Relaxed crystal structures

LuFeGe2 (Cmcm), relaxed in PBEsol:
{"group": "Cmcm", "cell": {"a": 3.916, "b": 17.096, "c": 4.042}, "sites": [["Lu", "4c", 0, 0.1163, 0.25], ["Fe", "4c", 0, 0.7454, 0.25], ["Ge", "4c", 0, 0.4616, 0.25], ["Ge", "4c", 0, 0.3153, 0.25]]}
